Relaxed structures from a DFT study of SiMe3(OH) adsorbed on bare NiSi(010), in the setting Pnma, whose b is the shortest axis

They can include metastable forms and reference structures, such as a clean host or a free molecule. Learned potentials proposed many of the starting structures, and made any amorphous part.

A slab (C3H10Ni40OSi41), relaxed in r2SCAN+rVV10 with the first 32 atoms held:
95
Lattice="10.1792 0 0 0 11.0949 0 0 0 28" pbc="T T F"
Si 4.181 0.468 5
Si 9.271 0.468 5
Si 1.636 2.305 5
Si 6.726 2.305 5
Ni 5.048 3.819 5
Ni 10.138 3.819 5
Ni 2.503 4.502 5
Ni 7.593 4.502 5
Si 4.181 6.016 5
Si 9.271 6.016 5
Si 1.636 7.853 5
Si 6.726 7.853 5
Ni 5.048 9.367 5
Ni 10.138 9.367 5
Ni 2.503 10.049 5
Ni 7.593 10.049 5
Ni 2.586 1.046 6.674
Ni 7.676 1.046 6.674
Ni 0.041 1.728 6.674
Ni 5.131 1.728 6.674
Si 3.453 3.242 6.674
Si 8.543 3.242 6.674
Si 0.908 5.079 6.674
Si 5.998 5.079 6.674
Ni 2.586 6.593 6.674
Ni 7.676 6.593 6.674
Ni 0.041 7.276 6.674
Ni 5.131 7.276 6.674
Si 3.453 8.79 6.674
Si 8.543 8.79 6.674
Si 0.908 10.627 6.674
Si 5.998 10.627 6.674
Si 4.181 5.867 8.21
Si 9.272 5.854 8.203
Si 1.639 8.008 8.213
Si 6.722 7.999 8.207
Ni 2.475 4.417 8.344
Ni 7.56 4.41 8.349
Ni 5.015 9.457 8.347
Si 4.164 0.567 8.422
Si 9.248 0.554 8.396
Si 1.637 2.222 8.413
Si 6.711 2.212 8.428
Ni 5.026 3.735 8.377
Ni 10.122 3.73 8.361
Ni 10.11 9.466 8.388
Ni 2.486 10.14 8.37
Ni 7.571 10.135 8.384
Ni 2.588 6.614 9.662
Ni 7.675 6.593 9.657
Ni 0.046 7.241 9.651
Ni 5.131 7.257 9.663
Si 0.904 5.133 9.93
Si 5.977 5.144 9.93
Si 3.434 8.72 9.928
Si 8.51 8.684 9.911
Ni 0.007 1.7 10.146
Ni 2.546 1.11 10.235
Ni 5.08 1.689 10.234
Si 3.446 3.323 10.176
Si 8.575 3.321 10.164
Si 0.942 10.585 10.186
Si 6.013 10.571 10.159
Ni 7.634 1.103 10.251
Ni 7.559 4.918 11.545
Ni 5.025 8.961 11.524
Ni 10.088 8.956 11.488
Si 9.216 0.063 11.607
Si 6.68 2.735 11.65
Ni 4.971 4.151 11.599
Ni 10.075 4.161 11.613
Ni 2.467 4.951 11.564
Si 4.289 6.383 11.605
Si 9.373 6.38 11.605
Si 1.711 7.479 11.598
Si 6.814 7.466 11.606
Ni 2.432 9.701 11.612
Ni 7.521 9.7 11.588
Si 4.129 0.041 11.651
Si 1.61 2.752 11.715
H 0.05 1.636 13.037
O 9.645 0.834 13.19
H 7.393 10.006 14.173
H 6.899 0.59 14.443
H 0.14 9.187 14.495
Si 9.323 0.313 14.822
C 7.548 10.885 14.81
H 1.357 10.344 15.039
C 0.32 10.026 15.173
H 8.983 2.658 15.494
H 0.499 2.19 15.676
C 9.648 1.849 15.803
H 7.221 10.617 15.818
H 0.205 9.664 16.199
H 9.487 1.669 16.869

A slab (C3H10Ni40OSi41), relaxed in r2SCAN+rVV10 with the first 32 atoms held:
95
Lattice="10.1792 0 0 0 11.0949 0 0 0 28" pbc="T T F"
Si 4.181 0.468 5
Si 9.271 0.468 5
Si 1.636 2.305 5
Si 6.726 2.305 5
Ni 5.048 3.819 5
Ni 10.138 3.819 5
Ni 2.503 4.502 5
Ni 7.593 4.502 5
Si 4.181 6.016 5
Si 9.271 6.016 5
Si 1.636 7.853 5
Si 6.726 7.853 5
Ni 5.048 9.367 5
Ni 10.138 9.367 5
Ni 2.503 10.049 5
Ni 7.593 10.049 5
Ni 2.586 1.046 6.674
Ni 7.676 1.046 6.674
Ni 0.041 1.728 6.674
Ni 5.131 1.728 6.674
Si 3.453 3.242 6.674
Si 8.543 3.242 6.674
Si 0.908 5.079 6.674
Si 5.998 5.079 6.674
Ni 2.586 6.593 6.674
Ni 7.676 6.593 6.674
Ni 0.041 7.276 6.674
Ni 5.131 7.276 6.674
Si 3.453 8.79 6.674
Si 8.543 8.79 6.674
Si 0.908 10.627 6.674
Si 5.998 10.627 6.674
Si 4.184 5.86 8.213
Si 9.267 5.87 8.207
Si 1.637 8.015 8.203
Si 6.726 8.002 8.21
Ni 7.56 4.412 8.347
Ni 5.02 9.452 8.344
Ni 10.105 9.46 8.349
Si 4.182 0.552 8.413
Si 9.256 0.562 8.429
Si 1.613 2.22 8.396
Si 6.709 2.207 8.422
Ni 5.031 3.729 8.37
Ni 10.116 3.734 8.384
Ni 2.476 4.402 8.388
Ni 2.488 10.139 8.362
Ni 7.572 10.134 8.376
Ni 2.591 6.628 9.65
Ni 7.676 6.612 9.664
Ni 0.041 7.276 9.657
Ni 5.133 7.255 9.661
Si 5.979 5.149 9.928
Si 0.875 5.185 9.912
Si 3.448 8.735 9.929
Si 8.522 8.726 9.93
Ni 2.552 1.074 10.146
Ni 7.625 1.086 10.234
Ni 5.091 1.664 10.235
Si 3.487 3.283 10.186
Si 8.558 3.299 10.159
Si 0.939 10.548 10.165
Si 5.993 10.546 10.175
Ni 0 1.672 10.252
Ni 2.453 4.912 11.487
Ni 7.57 4.909 11.525
Ni 10.104 8.952 11.546
Si 1.581 2.712 11.61
Ni 4.977 4.168 11.611
Ni 10.065 4.17 11.589
Si 4.255 6.39 11.596
Si 9.359 6.404 11.607
Si 1.739 7.489 11.604
Si 6.835 7.486 11.606
Ni 5.013 8.918 11.562
Ni 2.441 9.709 11.612
Ni 7.516 9.719 11.601
Si 4.157 0.02 11.712
Si 9.226 0.041 11.653
Si 6.675 2.733 11.652
H 2.591 1.127 13.022
O 2.015 1.932 13.189
H 10.125 4.013 14.239
H 9.519 2.373 14.52
H 2.938 4.614 14.463
Si 1.786 2.475 14.83
C 0.054 3.122 14.87
H 4.077 3.371 14.989
C 3.07 3.768 15.143
H 1.305 0.159 15.52
H 3.034 0.508 15.64
C 2.035 0.92 15.803
H 9.954 3.409 15.888
H 3.005 4.142 16.168
H 1.927 1.111 16.873

A slab (C3H10Ni40OSi41), relaxed in r2SCAN+rVV10 with the first 32 atoms held:
95
Lattice="10.1792 0 0 0 11.0949 0 0 0 28" pbc="T T F"
Si 4.181 0.468 5
Si 9.271 0.468 5
Si 1.636 2.305 5
Si 6.726 2.305 5
Ni 5.048 3.819 5
Ni 10.138 3.819 5
Ni 2.503 4.502 5
Ni 7.593 4.502 5
Si 4.181 6.016 5
Si 9.271 6.016 5
Si 1.636 7.853 5
Si 6.726 7.853 5
Ni 5.048 9.367 5
Ni 10.138 9.367 5
Ni 2.503 10.049 5
Ni 7.593 10.049 5
Ni 2.586 1.046 6.674
Ni 7.676 1.046 6.674
Ni 0.041 1.728 6.674
Ni 5.131 1.728 6.674
Si 3.453 3.242 6.674
Si 8.543 3.242 6.674
Si 0.908 5.079 6.674
Si 5.998 5.079 6.674
Ni 2.586 6.593 6.674
Ni 7.676 6.593 6.674
Ni 0.041 7.276 6.674
Ni 5.131 7.276 6.674
Si 3.453 8.79 6.674
Si 8.543 8.79 6.674
Si 0.908 10.627 6.674
Si 5.998 10.627 6.674
Si 4.184 5.861 8.213
Si 9.266 5.87 8.207
Si 1.638 8.015 8.203
Si 6.726 8.002 8.21
Ni 7.56 4.412 8.347
Ni 5.02 9.452 8.344
Ni 10.105 9.459 8.349
Si 4.182 0.552 8.413
Si 9.255 0.561 8.428
Si 1.613 2.22 8.395
Si 6.709 2.207 8.422
Ni 5.03 3.729 8.37
Ni 10.116 3.734 8.384
Ni 2.476 4.402 8.388
Ni 2.488 10.138 8.361
Ni 7.571 10.134 8.377
Ni 2.591 6.628 9.651
Ni 7.676 6.612 9.664
Ni 0.041 7.275 9.657
Ni 5.133 7.255 9.662
Si 5.978 5.149 9.928
Si 0.876 5.185 9.912
Si 3.448 8.736 9.93
Si 8.522 8.725 9.93
Ni 2.551 1.074 10.146
Ni 7.624 1.085 10.234
Ni 5.09 1.664 10.235
Ni 10.178 1.671 10.249
Si 3.487 3.284 10.186
Si 8.557 3.297 10.159
Si 0.94 10.547 10.164
Si 5.99 10.546 10.176
Ni 2.453 4.912 11.488
Ni 7.57 4.908 11.524
Ni 10.104 8.951 11.546
Si 9.225 0.039 11.65
Si 1.581 2.711 11.605
Ni 4.976 4.167 11.612
Ni 10.065 4.169 11.588
Si 4.255 6.389 11.599
Si 9.358 6.403 11.607
Si 1.739 7.489 11.605
Si 6.833 7.486 11.605
Ni 5.011 8.919 11.564
Ni 2.441 9.709 11.613
Ni 7.515 9.718 11.6
Si 4.154 0.022 11.714
Si 6.674 2.733 11.651
H 2.58 1.132 13.04
O 2 1.937 13.189
H 9.881 3.827 14.143
H 9.399 2.143 14.392
H 2.617 4.669 14.522
Si 1.635 2.439 14.819
C 10.035 2.945 14.776
H 3.831 3.524 15.098
C 2.787 3.831 15.204
H 1.301 0.085 15.461
H 2.988 0.565 15.685
C 1.952 0.897 15.793
H 9.687 3.203 15.78
H 2.64 4.191 16.226
H 1.766 1.065 16.856

A slab (C3H10Ni40OSi41), relaxed in r2SCAN+rVV10 with the first 32 atoms held:
95
Lattice="10.1792 0 0 0 11.0949 0 0 0 28" pbc="T T F"
Si 4.181 0.468 5
Si 9.271 0.468 5
Si 1.636 2.305 5
Si 6.726 2.305 5
Ni 5.048 3.819 5
Ni 10.138 3.819 5
Ni 2.503 4.502 5
Ni 7.593 4.502 5
Si 4.181 6.016 5
Si 9.271 6.016 5
Si 1.636 7.853 5
Si 6.726 7.853 5
Ni 5.048 9.367 5
Ni 10.138 9.367 5
Ni 2.503 10.049 5
Ni 7.593 10.049 5
Ni 2.586 1.046 6.674
Ni 7.676 1.046 6.674
Ni 0.041 1.728 6.674
Ni 5.131 1.728 6.674
Si 3.453 3.242 6.674
Si 8.543 3.242 6.674
Si 0.908 5.079 6.674
Si 5.998 5.079 6.674
Ni 2.586 6.593 6.674
Ni 7.676 6.593 6.674
Ni 0.041 7.276 6.674
Ni 5.131 7.276 6.674
Si 3.453 8.79 6.674
Si 8.543 8.79 6.674
Si 0.908 10.627 6.674
Si 5.998 10.627 6.674
Si 4.177 5.87 8.207
Si 9.273 5.86 8.213
Si 1.636 8.002 8.21
Si 6.727 8.015 8.203
Ni 2.47 4.412 8.347
Ni 5.016 9.459 8.349
Ni 10.11 9.452 8.345
Si 4.166 0.562 8.428
Si 9.271 0.552 8.413
Si 1.619 2.207 8.422
Si 6.703 2.22 8.395
Ni 5.026 3.734 8.384
Ni 10.12 3.729 8.37
Ni 7.565 4.402 8.388
Ni 2.481 10.134 8.377
Ni 7.577 10.138 8.361
Ni 2.587 6.612 9.663
Ni 7.681 6.628 9.651
Ni 0.043 7.255 9.662
Ni 5.13 7.276 9.657
Si 0.889 5.149 9.928
Si 5.965 5.185 9.911
Si 3.432 8.726 9.93
Si 8.538 8.736 9.93
Ni 7.641 1.074 10.146
Ni 2.535 1.086 10.234
Ni 0.001 1.664 10.235
Si 3.468 3.298 10.159
Si 8.576 3.283 10.186
Si 0.901 10.546 10.176
Si 6.029 10.548 10.164
Ni 5.089 1.671 10.251
Ni 2.481 4.908 11.524
Ni 7.543 4.912 11.488
Ni 5.014 8.951 11.545
Si 6.671 2.711 11.607
Ni 4.976 4.169 11.588
Ni 10.066 4.167 11.612
Si 4.269 6.403 11.606
Si 9.345 6.389 11.598
Si 1.744 7.486 11.605
Si 6.828 7.489 11.604
Ni 10.101 8.918 11.563
Ni 2.426 9.718 11.6
Ni 7.53 9.708 11.612
Si 4.136 0.04 11.651
Si 9.245 0.021 11.714
Si 1.585 2.733 11.652
H 7.681 1.132 13.032
O 7.099 1.936 13.189
H 4.903 3.91 14.19
H 4.37 2.244 14.463
H 7.851 4.659 14.496
Si 6.803 2.462 14.824
C 5.042 3.027 14.825
H 9.043 3.47 15.028
C 8.015 3.813 15.17
H 6.412 0.123 15.494
H 8.119 0.551 15.664
C 7.098 0.916 15.8
H 4.728 3.302 15.836
H 7.917 4.175 16.197
H 6.95 1.097 16.867

A slab (C3H10Ni40OSi41), relaxed in r2SCAN+rVV10 with the first 32 atoms held:
95
Lattice="10.1792 0 0 0 11.0949 0 0 0 28" pbc="T T F"
Si 4.181 0.468 5
Si 9.271 0.468 5
Si 1.636 2.305 5
Si 6.726 2.305 5
Ni 5.048 3.819 5
Ni 10.138 3.819 5
Ni 2.503 4.502 5
Ni 7.593 4.502 5
Si 4.181 6.016 5
Si 9.271 6.016 5
Si 1.636 7.853 5
Si 6.726 7.853 5
Ni 5.048 9.367 5
Ni 10.138 9.367 5
Ni 2.503 10.049 5
Ni 7.593 10.049 5
Ni 2.586 1.046 6.674
Ni 7.676 1.046 6.674
Ni 0.041 1.728 6.674
Ni 5.131 1.728 6.674
Si 3.453 3.242 6.674
Si 8.543 3.242 6.674
Si 0.908 5.079 6.674
Si 5.998 5.079 6.674
Ni 2.586 6.593 6.674
Ni 7.676 6.593 6.674
Ni 0.041 7.276 6.674
Ni 5.131 7.276 6.674
Si 3.453 8.79 6.674
Si 8.543 8.79 6.674
Si 0.908 10.627 6.674
Si 5.998 10.627 6.674
Si 4.181 5.861 8.204
Si 9.275 5.859 8.201
Si 1.627 8.011 8.209
Si 6.726 8.011 8.205
Ni 7.561 4.415 8.338
Si 4.179 0.562 8.422
Si 9.249 0.564 8.41
Si 1.628 2.211 8.42
Si 6.709 2.218 8.41
Ni 5.027 3.732 8.368
Ni 10.123 3.731 8.374
Ni 2.475 4.41 8.358
Ni 5.024 9.46 8.363
Ni 10.094 9.469 8.389
Ni 2.491 10.141 8.354
Ni 7.571 10.136 8.37
Ni 7.673 6.603 9.635
Ni 5.13 7.251 9.649
Ni 2.585 6.614 9.653
Ni 0.019 7.266 9.654
Si 5.982 5.142 9.924
Si 0.884 5.164 9.922
Si 3.428 8.719 9.915
Si 8.457 8.721 9.988
Ni 2.562 1.099 10.233
Ni 7.633 1.118 10.215
Ni 5.102 1.665 10.242
Ni 10.178 1.687 10.214
Si 3.496 3.313 10.171
Si 8.561 3.335 10.159
Si 1.001 10.547 10.163
Si 6.081 10.516 10.206
Ni 2.467 4.928 11.529
Ni 7.558 4.947 11.55
Ni 5.001 8.916 11.524
Ni 10.128 8.95 11.504
Si 9.212 11.069 11.486
Si 4.149 0.021 11.649
Si 1.594 2.747 11.626
Si 6.686 2.755 11.649
Ni 4.979 4.178 11.617
Ni 10.066 4.166 11.598
Si 4.264 6.399 11.604
Si 9.381 6.392 11.61
Si 6.776 7.386 11.584
Si 1.735 7.46 11.612
Ni 2.452 9.677 11.633
Ni 7.512 9.617 11.799
O 6.952 10.227 13.692
H 6.007 10.433 13.651
H 9.274 1.249 14.154
H 9.79 9.308 14.434
H 7.779 1.95 14.774
C 8.542 1.191 14.966
Si 7.794 10.589 15.114
H 8.639 8.277 15.284
C 9.088 9.272 15.273
H 9.061 1.465 15.889
H 9.662 9.398 16.195
H 5.746 0.178 16.329
C 6.537 10.535 16.485
H 6.072 9.55 16.557
H 7.002 10.756 17.449

A slab (C3H10Ni40OSi41), relaxed in rev-vdW-DF2 with the first 32 atoms held:
95
Lattice="10.2708 0 0 0 11.1947 0 0 0 28.252" pbc="T T F"
Si 4.219 0.472 5.045
Si 9.354 0.472 5.045
Si 1.651 2.326 5.045
Si 6.787 2.326 5.045
Ni 5.093 3.853 5.045
Ni 10.229 3.853 5.045
Ni 2.526 4.543 5.045
Ni 7.661 4.543 5.045
Si 4.219 6.07 5.045
Si 9.354 6.07 5.045
Si 1.651 7.924 5.045
Si 6.787 7.924 5.045
Ni 5.093 9.451 5.045
Ni 10.229 9.451 5.045
Ni 2.526 10.139 5.045
Ni 7.661 10.139 5.045
Ni 2.609 1.055 6.734
Ni 7.745 1.055 6.734
Ni 0.041 1.744 6.734
Ni 5.177 1.744 6.734
Si 3.484 3.271 6.734
Si 8.62 3.271 6.734
Si 0.916 5.125 6.734
Si 6.052 5.125 6.734
Ni 2.609 6.652 6.734
Ni 7.745 6.652 6.734
Ni 0.041 7.341 6.734
Ni 5.177 7.341 6.734
Si 3.484 8.869 6.734
Si 8.62 8.869 6.734
Si 0.916 10.723 6.734
Si 6.052 10.723 6.734
Si 4.205 0.506 8.447
Si 9.34 0.497 8.434
Si 1.626 2.298 8.428
Si 6.755 2.295 8.432
Ni 5.079 3.83 8.433
Ni 10.213 3.823 8.412
Ni 2.506 4.518 8.399
Si 4.198 6.037 8.37
Si 9.339 6.023 8.378
Si 1.634 7.968 8.369
Si 6.769 7.976 8.369
Ni 5.076 9.486 8.415
Ni 10.213 9.474 8.408
Ni 2.513 10.166 8.411
Ni 7.647 10.169 8.421
Ni 7.644 4.502 8.457
Ni 2.602 6.674 9.982
Ni 7.741 6.686 9.991
Ni 0.045 7.313 9.998
Ni 5.163 7.354 9.995
Ni 2.586 1.08 10.149
Ni 7.725 1.077 10.145
Si 3.478 3.28 10.13
Si 0.927 5.137 10.066
Si 6.021 5.203 10.052
Si 8.639 8.846 10.067
Si 3.48 8.864 10.072
Si 0.94 10.691 10.139
Ni 0.037 1.701 10.169
Ni 5.15 1.711 10.21
Si 8.663 3.255 10.165
Si 6.067 10.703 10.16
Ni 5.015 4.005 11.632
Ni 2.5 4.64 11.638
Ni 7.613 4.667 11.563
Ni 10.223 9.315 11.641
Si 9.389 0.242 11.735
Si 6.735 2.561 11.684
Ni 10.203 3.948 11.671
Si 9.381 6.096 11.717
Si 1.711 7.86 11.744
Si 6.816 7.909 11.721
Ni 5.05 9.36 11.663
Ni 2.475 10.032 11.68
Ni 7.642 10.041 11.662
Si 4.175 0.299 11.759
Si 1.654 2.49 11.772
Si 4.215 6.167 11.759
H 7.58 0.882 13.105
O 7.042 1.724 13.291
H 4.945 3.756 14.376
H 4.341 2.119 14.735
H 7.983 4.382 14.657
Si 6.81 2.225 14.963
C 5.073 2.883 15.038
H 9.121 3.105 15.142
C 8.11 3.506 15.313
H 6.318 11.068 15.573
H 8.06 0.218 15.728
C 7.052 0.629 15.891
H 4.833 3.204 16.064
H 8.049 3.848 16.358
H 6.927 0.79 16.973

A slab (C3H10Ni40OSi41), relaxed in vdW-DF2 with the first 32 atoms held:
95
Lattice="10.5823 0 0 0 11.5342 0 0 0 29.1088" pbc="T T F"
Si 4.347 0.486 5.198
Si 9.638 0.486 5.198
Si 1.701 2.396 5.198
Si 6.992 2.396 5.198
Ni 5.248 3.97 5.198
Ni 10.54 3.97 5.198
Ni 2.602 4.68 5.198
Ni 7.894 4.68 5.198
Si 4.347 6.254 5.198
Si 9.638 6.254 5.198
Si 1.701 8.164 5.198
Si 6.992 8.164 5.198
Ni 5.248 9.738 5.198
Ni 10.54 9.738 5.198
Ni 2.602 10.447 5.198
Ni 7.894 10.447 5.198
Ni 2.688 1.087 6.938
Ni 7.98 1.087 6.938
Ni 0.043 1.796 6.938
Ni 5.334 1.796 6.938
Si 3.59 3.37 6.938
Si 8.881 3.37 6.938
Si 0.944 5.28 6.938
Si 6.236 5.28 6.938
Ni 2.688 6.854 6.938
Ni 7.98 6.854 6.938
Ni 0.043 7.564 6.938
Ni 5.334 7.564 6.938
Si 3.59 9.138 6.938
Si 8.881 9.138 6.938
Si 0.944 11.048 6.938
Si 6.236 11.048 6.938
Si 1.666 2.407 8.647
Si 6.945 2.404 8.644
Ni 2.602 4.646 8.649
Si 4.307 6.235 8.636
Si 9.603 6.216 8.639
Si 1.666 8.198 8.632
Si 6.957 8.202 8.632
Si 4.322 0.482 8.671
Si 9.609 0.473 8.653
Ni 5.251 3.993 8.676
Ni 10.543 3.985 8.654
Ni 7.897 4.627 8.713
Ni 5.252 9.781 8.666
Ni 10.543 9.772 8.661
Ni 2.608 10.428 8.66
Ni 7.898 10.43 8.667
Ni 2.656 6.91 10.337
Ni 7.948 6.916 10.349
Ni 0.017 7.502 10.346
Ni 5.296 7.549 10.349
Ni 2.653 1.138 10.392
Ni 7.942 1.139 10.386
Ni 0.028 1.73 10.405
Si 3.588 3.325 10.393
Si 8.945 3.307 10.435
Si 0.974 5.32 10.377
Si 6.212 5.386 10.359
Si 3.605 9.108 10.384
Si 8.912 9.085 10.377
Si 0.974 11.076 10.409
Si 6.262 11.078 10.424
Ni 5.29 1.73 10.471
Ni 7.856 4.72 11.828
Ni 10.54 4.02 11.941
Ni 5.18 4.071 11.888
Ni 2.588 4.678 11.917
Ni 5.217 9.75 11.942
Ni 10.542 9.698 11.91
Ni 2.567 10.383 11.945
Ni 7.897 10.395 11.926
Si 6.924 2.615 11.972
Si 9.628 6.157 12.049
Si 4.28 0.343 12.101
Si 9.667 0.291 12.06
Si 1.694 2.525 12.109
Si 4.31 6.213 12.098
Si 1.712 8.224 12.068
Si 6.98 8.276 12.057
H 7.795 0.972 13.524
O 7.229 1.78 13.67
H 4.938 3.612 14.841
H 7.921 4.558 15.059
H 4.517 1.936 15.211
Si 6.978 2.276 15.357
C 5.175 2.763 15.488
H 9.191 3.409 15.489
C 8.155 3.696 15.689
H 6.746 11.425 16.038
H 8.436 0.408 16.138
C 7.403 0.719 16.316
H 4.943 3.054 16.518
H 8.085 4.011 16.735
H 7.289 0.892 17.39
